Relaxed structures: Ni(111) on MgTiO3(10−14) (ilmenite structure)

The metal film is strained to fit the substrate, and the learned potential PET-MAD placed it. DFT then relaxed the substrate's upper half and the film's two nearest planes, with the rest of the film rigid.

The substrate's slab alone (16 Mg, 48 O and 16 Ti atoms), relaxed in r2SCAN+rVV10:
80
Lattice="2.8329 4.1725 0 -12.2908 8.3449 0 0 0 28.9688" pbc="T T F"
O -0.934 2.451 5.5
O -7.079 6.624 5.5
O 1.459 4.124 6.15
O -4.686 8.296 6.15
O -3.63 3.217 6.184
O -9.776 7.39 6.184
Ti -2.428 1.843 6.478
Ti -8.574 6.015 6.478
Mg -5.585 3.898 6.618
Mg -11.731 8.07 6.618
Ti 0.164 3.041 6.797
Ti -5.982 7.214 6.797
O -0.916 4.713 7.119
Mg -2.908 4.89 7.056
O -7.061 8.885 7.119
Mg -9.054 9.063 7.056
O -4.874 5.633 7.176
O -11.02 9.806 7.176
O -1.518 2.239 8
O -7.664 6.412 8
O -2.752 6.767 8.139
O -8.897 10.94 8.139
O 0.715 3.429 8.873
O -3.309 4.28 8.94
O -5.43 7.602 8.873
O -9.455 8.452 8.94
Mg -1.298 3.95 9.203
Ti -4.438 6.082 9.178
Mg -7.443 8.123 9.203
Ti -10.583 10.254 9.178
Mg -1.51 1.04 9.638
Mg -7.656 5.212 9.638
Ti -1.737 7.272 9.631
Ti -7.882 11.445 9.631
O -5.668 4.873 9.895
O -0.72 5.748 9.949
O -11.813 9.045 9.895
O -6.866 9.921 9.949
O -3.394 6.539 10.678
O -9.54 10.712 10.678
O -1.357 2.782 10.856
O -7.502 6.955 10.856
O -4.03 3.571 11.582
O 0.917 4.447 11.637
O -10.176 7.743 11.582
O -5.228 8.62 11.637
Ti -3.014 2.047 11.901
Ti -9.159 6.219 11.901
Mg -3.24 8.279 11.894
Mg -9.386 12.451 11.894
Mg -3.453 5.368 12.328
Mg -9.598 9.541 12.328
Ti -0.312 3.238 12.355
Ti -6.457 7.411 12.355
O -1.441 5.039 12.592
O -7.587 9.212 12.592
O 0.679 1.716 12.659
O -5.467 5.889 12.659
O -2 2.551 13.394
O -8.146 6.723 13.394
O -3.232 7.079 13.531
O -9.378 11.251 13.531
O 0.124 3.684 14.353
O -3.837 4.604 14.411
O -6.022 7.857 14.353
O -9.983 8.777 14.411
Mg -1.844 4.427 14.474
Mg -7.99 8.599 14.474
Ti 1.229 2.103 14.734
Ti -4.916 6.275 14.734
Mg 0.832 5.42 14.913
Mg -5.313 9.592 14.913
Ti -2.324 7.474 15.053
Ti -8.47 11.646 15.053
O -1.123 6.099 15.347
O -7.268 10.271 15.347
O -0.066 1.021 15.381
O -6.212 5.194 15.381
O -3.818 6.865 16.03
O -9.964 11.038 16.03

The strained film alone (56 Ni atoms), relaxed in r2SCAN+rVV10:
56
Lattice="2.8329 4.1725 0 -12.2908 8.3449 0 0 0 28.9688" pbc="T T F"
Ni -0.203 2.48 18.304
Ni -2.566 2.778 18.304
Ni 1.213 4.566 18.304
Ni -1.149 4.864 18.304
Ni -3.512 5.162 18.304
Ni -5.875 5.46 18.304
Ni -8.238 5.758 18.304
Ni -2.096 7.249 18.304
Ni -4.459 7.547 18.304
Ni -6.822 7.845 18.304
Ni -9.185 8.143 18.304
Ni -11.547 8.441 18.304
Ni -7.768 10.229 18.304
Ni -10.131 10.527 18.304
Ni 0.879 1.529 20.266
Ni -1.484 1.827 20.266
Ni 2.295 3.615 20.266
Ni -0.068 3.914 20.266
Ni -2.431 4.212 20.266
Ni -4.794 4.51 20.266
Ni -1.014 6.298 20.266
Ni -3.377 6.596 20.266
Ni -5.74 6.894 20.266
Ni -8.103 7.192 20.266
Ni -10.466 7.49 20.266
Ni -4.324 8.98 20.266
Ni -6.686 9.278 20.266
Ni -9.049 9.576 20.266
Ni -0.403 0.877 22.236
Ni 1.013 2.963 22.236
Ni -1.35 3.261 22.236
Ni -3.712 3.559 22.236
Ni 0.067 5.348 22.236
Ni -2.296 5.646 22.236
Ni -4.659 5.944 22.236
Ni -7.022 6.242 22.236
Ni -9.385 6.54 22.236
Ni -3.242 8.03 22.236
Ni -5.605 8.328 22.236
Ni -7.968 8.626 22.236
Ni -10.331 8.924 22.236
Ni -8.915 11.01 22.236
Ni -0.246 2.367 24.238
Ni -2.609 2.665 24.238
Ni 1.17 4.453 24.238
Ni -1.193 4.752 24.238
Ni -3.556 5.05 24.238
Ni -5.919 5.348 24.238
Ni -8.281 5.646 24.238
Ni -2.139 7.136 24.238
Ni -4.502 7.434 24.238
Ni -6.865 7.732 24.238
Ni -9.228 8.03 24.238
Ni -11.591 8.328 24.238
Ni -7.811 10.116 24.238
Ni -10.174 10.414 24.238
